Relaxed structures: I4/mmm Ba2HfS4(001) on R-3 NiTiO3(10-11)

2 cells of Ba2HfS4(001) on 1 of NiTiO3(10-11), with [010] along [1-210]; the film is strained by +2.0% and −2.9% in the plane and +0.5% along its normal. The learned potential PET-MAD placed the film on the substrate, for up to three pairs of terminations. DFT then relaxed up to 6 Å on each side of the interface, with the rest of the substrate held and the rest of the film rigid, and the same atoms of each slab alone.

The interface (12 Ba, 6 Hf, 20 Ni, 60 O, 24 S and 20 Ti atoms), relaxed in r2SCAN+rVV10:
142
Lattice="5.0184 0 0 0 9.5549 0 0 0 57.6" pbc="T T F"
O 1.79 3.772 7.211
O 4.299 8.549 7.21
Ni 0.096 2.924 7.699
Ni 2.604 7.702 7.7
O 3.681 1.502 8.124
O 1.171 6.276 8.122
Ti 4.942 0.015 8.47
Ti 2.434 4.793 8.47
O 4.221 4.237 8.776
O 1.711 9.016 8.776
O 0.914 1.846 9.148
O 3.424 6.622 9.148
Ti 2.558 1.149 9.57
Ti 0.05 5.926 9.57
O 1.522 4.478 10.012
O 4.03 9.257 10.013
Ni 0.012 3.148 10.524
Ni 2.521 7.925 10.524
O 3.226 2.331 10.861
O 0.717 7.107 10.861
O 1.821 0.199 11.348
O 4.33 4.977 11.348
Ni 2.533 4.119 11.732
Ni 0.024 8.896 11.731
O 0.98 2.743 12.251
O 3.489 7.52 12.25
Ti 2.509 1.381 12.599
Ti 0 6.159 12.599
O 4.199 0.667 12.976
O 1.69 5.445 12.976
O 3.329 3.122 13.416
O 0.819 7.9 13.416
Ti 0 2.408 13.793
Ti 2.509 7.186 13.793
O 1.541 1.046 14.167
O 4.05 5.824 14.167
Ni 2.509 4.507 14.645
Ni 0 9.284 14.645
O 0.722 3.631 15.014
O 3.231 8.408 15.014
O 4.297 1.477 15.52
O 1.788 6.254 15.52
Ni 2.509 0.601 15.888
Ni 0 5.378 15.888
O 3.477 4.061 16.367
O 0.968 8.838 16.367
Ti 0 2.699 16.741
Ti 2.509 7.477 16.741
O 1.69 1.985 17.117
O 4.199 6.762 17.117
O 0.819 4.44 17.558
O 3.329 9.217 17.558
Ti 2.509 3.726 17.934
Ti 0 8.503 17.934
O 4.05 2.364 18.308
O 1.541 7.141 18.308
Ni 2.509 1.047 18.787
Ni 0 5.824 18.787
O 0.722 0.171 19.156
O 3.231 4.949 19.156
O 1.788 2.794 19.661
O 4.297 7.572 19.661
Ni 0 1.919 20.03
Ni 2.509 6.696 20.03
O 3.477 0.601 20.508
O 0.968 5.379 20.508
Ti 2.509 4.017 20.882
Ti 0 8.794 20.882
O 4.199 3.303 21.259
O 1.69 8.08 21.259
O 0.819 0.981 21.699
O 3.329 5.758 21.699
Ti 2.516 0.284 22.099
Ti 0 5.048 22.08
O 1.548 3.674 22.456
O 4.052 8.472 22.452
Ni 5.008 2.362 22.919
Ni 2.486 7.161 22.884
O 0.725 6.243 23.316
O 3.234 1.458 23.352
O 4.27 4.081 23.778
O 1.765 8.88 23.821
Ni 2.509 3.191 24.201
Ni 5.006 8 24.196
O 3.471 6.721 24.551
O 0.967 1.923 24.656
Ti 2.465 0.482 25.131
Ti 4.968 5.275 25.05
O 1.615 4.559 25.513
O 4.113 9.301 25.544
O 3.327 2.199 25.938
O 0.689 6.99 25.924
Ti 2.492 6.328 26.022
Ti 0.106 1.598 26.223
O 3.883 4.928 26.43
O 1.37 0.142 26.571
Ni 2.59 3.605 27.105
Ni 4.68 8.28 27.131
O 0.896 2.642 27.425
O 3.018 7.202 27.457
S 3.667 4.009 29.304
S 4.312 9.064 29.302
Ba 1.723 6.602 29.618
Ba 1.568 1.657 29.664
Hf 3.952 4.089 31.835
S 4.094 6.492 31.784
S 1.456 4.114 31.918
S 1.618 8.848 31.934
Hf 4.139 8.881 31.934
S 4.075 1.704 31.951
Ba 1.529 1.706 34.137
Ba 1.529 6.483 34.137
S 4.038 4.095 34.446
S 4.038 8.872 34.446
S 1.529 1.706 37.222
S 1.529 6.483 37.222
Ba 4.038 4.094 37.531
Ba 4.038 8.871 37.531
Hf 1.529 1.706 39.788
S 4.038 1.705 39.788
S 1.53 4.095 39.788
Hf 1.529 6.483 39.788
S 4.038 6.483 39.788
S 1.53 8.872 39.788
Ba 4.038 4.094 42.045
Ba 4.038 8.872 42.045
S 1.529 1.706 42.354
S 1.529 6.483 42.354
S 4.038 4.094 45.13
S 4.038 8.872 45.13
Ba 1.529 1.705 45.439
Ba 1.529 6.483 45.439
S 4.043 1.703 47.668
S 1.529 4.093 47.703
Hf 4.037 4.091 47.734
S 4.043 6.481 47.668
S 1.529 8.871 47.703
Hf 4.037 8.868 47.734
Ba 1.531 1.704 49.846
Ba 1.531 6.482 49.846
S 4.036 4.092 50.259
S 4.036 8.869 50.259

The strained slab of I4/mmm Ba2HfS4(001) alone (12 Ba, 6 Hf and 24 S atoms), relaxed in r2SCAN+rVV10:
42
Lattice="5.0184 0 0 0 9.5549 0 0 0 34.56" pbc="T T F"
S 4.049 4.101 6.801
S 4.05 8.876 6.8
Ba 1.548 1.715 7.191
Ba 1.549 6.492 7.191
Hf 4.051 4.101 9.331
Hf 4.05 8.879 9.33
S 4.06 1.713 9.382
S 1.545 4.102 9.363
S 4.06 6.49 9.384
S 1.544 8.879 9.363
Ba 1.543 1.713 11.628
Ba 1.543 6.49 11.628
S 4.052 4.102 11.937
S 4.052 8.879 11.937
S 1.543 1.713 14.714
S 1.543 6.49 14.714
Ba 4.053 4.101 15.022
Ba 4.053 8.879 15.022
Hf 1.543 1.713 17.279
S 4.053 1.712 17.279
S 1.544 4.102 17.279
Hf 1.543 6.49 17.279
S 4.053 6.49 17.279
S 1.544 8.879 17.279
Ba 4.052 4.101 19.536
Ba 4.052 8.879 19.536
S 1.543 1.713 19.845
S 1.543 6.49 19.845
S 4.052 4.101 22.622
S 4.052 8.879 22.622
Ba 1.543 1.712 22.93
Ba 1.543 6.49 22.93
S 4.057 1.71 25.159
S 1.543 4.1 25.194
Hf 4.051 4.098 25.225
S 4.057 6.487 25.159
S 1.543 8.878 25.194
Hf 4.051 8.875 25.225
Ba 1.545 1.712 27.337
Ba 1.545 6.489 27.337
S 4.05 4.099 27.75
S 4.05 8.876 27.75
